Relaxed structures: Fm-3m LaBi(100) on Fm-3m Li2Te(110)

4 cells of LaBi(100) on 3 of Li2Te(110), with [001] along [001]; the film is strained by +3.7% and −2.2% in the plane and +0.1% along its normal. The learned potential PET-MAD placed the film on the substrate, for up to three pairs of terminations. DFT then relaxed up to 6 Å on each side of the interface, with the rest of the substrate held and the rest of the film rigid, and the same atoms of each slab alone.

The interface (16 Bi, 16 La, 48 Li and 24 Te atoms), relaxed in r2SCAN+rVV10:
104
Lattice="0 6.484 0 -13.7547 0 0 0 0 43.2" pbc="T T F"
Te -11.454 3.242 7.179
Te -6.869 3.242 7.179
Te -2.284 3.242 7.179
Li -13.746 1.809 7.351
Li -9.161 1.809 7.351
Li -4.576 1.809 7.351
Li -13.748 4.674 7.353
Li -9.163 4.674 7.353
Li -4.578 4.674 7.353
Te -13.752 0 9.44
Te -9.167 0 9.44
Te -4.582 0 9.44
Li -11.461 1.647 9.457
Li -6.876 1.647 9.457
Li -2.291 1.647 9.457
Li -11.461 4.837 9.453
Li -6.877 4.837 9.453
Li -2.292 4.837 9.453
Li -9.17 1.621 11.747
Li -4.585 1.621 11.747
Li 0 1.621 11.747
Te -11.462 3.242 11.747
Te -6.877 3.242 11.747
Te -2.292 3.242 11.747
Li -9.17 4.863 11.747
Li -4.585 4.863 11.747
Li 0 4.863 11.747
Te -9.17 0 14.04
Te -4.585 0 14.04
Te 0 0 14.04
Li -11.462 1.621 14.04
Li -6.877 1.621 14.04
Li -2.292 1.621 14.04
Li -11.462 4.863 14.04
Li -6.877 4.863 14.04
Li -2.292 4.863 14.04
Li -9.17 1.621 16.332
Li -4.585 1.621 16.332
Li 0 1.621 16.332
Te -11.462 3.242 16.332
Te -6.877 3.242 16.332
Te -2.292 3.242 16.332
Li -9.17 4.863 16.332
Li -4.585 4.863 16.332
Li 0 4.863 16.332
Te -9.17 0 18.624
Te -4.585 0 18.624
Te 0 0 18.624
Li -11.462 1.621 18.624
Li -6.877 1.621 18.624
Li -2.292 1.621 18.624
Li -11.462 4.863 18.624
Li -6.877 4.863 18.624
Li -2.292 4.863 18.624
Li -9.171 4.661 20.721
Li -9.174 1.497 20.88
Li -4.563 1.73 20.863
Li -0.022 1.732 20.862
Te -2.293 3.39 20.929
Li -13.612 4.926 20.938
Li -4.728 4.924 20.936
Te -11.46 3.186 20.957
Te -6.882 3.185 20.954
Li -2.292 5.777 22.195
Te -9.171 6.041 22.953
Li -11.058 1.476 23.146
Li -7.258 1.454 23.115
Te -4.573 0.278 23.168
Te -0.015 0.286 23.168
Li -2.295 1.987 23.38
Li -11.697 4.878 23.36
Li -6.651 4.869 23.362
Bi -9.184 1.963 26.014
La -2.302 5.297 26.059
La -12.695 1.779 26.241
La -5.666 1.779 26.24
Bi -2.304 2.093 26.228
Bi -12.54 4.957 26.226
Bi -5.82 4.957 26.227
La -9.18 5.167 26.169
La -9.182 1.896 29.402
Bi -2.303 5.169 29.405
Bi -12.621 1.857 29.485
Bi -5.74 1.857 29.484
La -2.299 1.915 29.457
La -12.616 5.109 29.454
Bi -9.18 5.149 29.494
La -5.738 5.11 29.455
Bi -9.186 1.884 32.733
Bi -2.308 1.884 32.733
Bi -12.624 5.126 32.733
Bi -5.747 5.126 32.733
La -12.614 1.883 32.8
La -5.737 1.883 32.8
La -9.176 5.125 32.8
La -2.298 5.125 32.8
La -9.183 1.889 35.937
La -2.305 1.889 35.937
La -12.621 5.131 35.937
La -5.744 5.131 35.937
Bi -12.619 1.888 36.088
Bi -5.742 1.888 36.088
Bi -9.181 5.13 36.088
Bi -2.303 5.13 36.088

The strained slab of Fm-3m LaBi(100) alone (16 Bi and 16 La atoms), relaxed in r2SCAN+rVV10:
32
Lattice="0 6.484 0 -13.7547 0 0 0 0 23.04" pbc="T T F"
Bi -9.183 1.896 6.516
Bi -2.305 1.896 6.516
Bi -12.621 5.138 6.516
Bi -5.744 5.138 6.516
La -12.622 1.896 6.677
La -5.744 1.896 6.677
La -9.183 5.138 6.677
La -2.306 5.138 6.677
Bi -12.621 1.892 9.905
La -9.182 1.892 9.863
Bi -5.744 1.892 9.905
La -2.305 1.892 9.863
La -12.621 5.134 9.863
Bi -9.182 5.134 9.905
La -5.743 5.134 9.863
Bi -2.305 5.134 9.905
La -12.615 1.886 13.22
Bi -9.187 1.887 13.152
La -5.738 1.886 13.22
Bi -2.309 1.887 13.152
Bi -12.625 5.129 13.152
La -9.176 5.128 13.22
Bi -5.748 5.129 13.152
La -2.299 5.128 13.22
La -9.184 1.891 16.356
La -2.306 1.891 16.356
La -12.622 5.133 16.356
La -5.745 5.133 16.356
Bi -12.62 1.89 16.507
Bi -5.743 1.89 16.507
Bi -9.181 5.132 16.507
Bi -2.304 5.132 16.507
